Relaxed structures: P42/mnm NiF2(100) on P42/mnm TiO2(100)

1 cell of NiF2(100) on 1 of TiO2(100), with [001] along [001]; the film is strained by −0.7% and −3.3% in the plane and +1.9% along its normal. The learned potential PET-MAD placed the film on the substrate, for up to three pairs of terminations. DFT then relaxed up to 6 Å on each side of the interface, with the rest of the substrate held and the rest of the film rigid, and the same atoms of each slab alone.

The interface (16 F, 8 Ni, 16 O and 8 Ti atoms), relaxed in r2SCAN+rVV10:
48
Lattice="2.9574 0 0 0 4.5875 0 0 0 50.4" pbc="T T F"
O 2.956 1.715 6.838
Ti 1.475 2.211 7.813
O 0.003 3.413 8.595
O 1.48 1.005 9.181
Ti 2.948 4.555 10.055
O 1.478 3.74 10.95
O 0.001 1.45 11.463
Ti 1.479 2.294 12.368
O 0 3.192 13.266
O 1.479 0.898 13.764
Ti 0 0 14.662
O 1.479 3.689 15.56
O 0 1.396 16.058
Ti 1.479 2.294 16.956
O 0 3.192 17.853
O 1.479 0.898 18.351
Ti 0 0 19.249
O 1.479 3.717 20.151
O 2.957 1.427 20.647
Ti 1.478 2.271 21.548
O 2.957 3.245 22.429
O 1.478 0.979 22.949
Ti 0.001 4.534 23.805
O 1.479 3.795 24.727
F 0 1.437 25.225
Ni 1.479 2.429 26.136
F 0 3.304 27.121
F 1.479 1.032 27.557
Ni 0 0.117 28.511
F 1.479 3.783 29.459
F 0 1.488 29.939
Ni 1.479 2.41 30.886
F 0 3.318 31.822
F 1.479 1.022 32.3
Ni 2.957 0.116 33.238
F 1.479 3.8 34.18
F 0 1.505 34.653
Ni 1.479 2.41 35.593
F 0 3.318 36.529
F 1.479 1.022 37.008
Ni 2.957 0.116 37.946
F 1.479 3.776 38.851
F 2.955 1.475 39.38
Ni 1.477 2.417 40.276
F 2.955 3.382 41.155
F 1.479 1.149 41.785
Ni 0 0.069 42.629
F 1.479 4.043 43.627

The strained slab of P42/mnm NiF2(100) alone (16 F and 8 Ni atoms), relaxed in r2SCAN+rVV10:
24
Lattice="2.9574 0 0 0 4.5875 0 0 0 32" pbc="T T F"
F 0.001 1.661 6.769
Ni 1.479 2.384 7.737
F 0.001 3.418 8.598
F 1.48 1.095 9.222
Ni 0.001 0.11 10.103
F 1.48 3.735 11.012
F 0.001 1.442 11.562
Ni 1.48 2.392 12.471
F 0.001 3.299 13.407
F 1.479 1.004 13.885
Ni 0 0.098 14.823
F 1.479 3.782 15.765
F 0.001 1.486 16.238
Ni 1.48 2.392 17.178
F 0.001 3.299 18.114
F 1.479 1.004 18.593
Ni 0 0.098 19.53
F 1.48 3.758 20.436
F 2.956 1.456 20.965
Ni 1.478 2.399 21.861
F 2.956 3.364 22.74
F 1.48 1.131 23.37
Ni 0.001 0.051 24.214
F 1.48 4.024 25.212
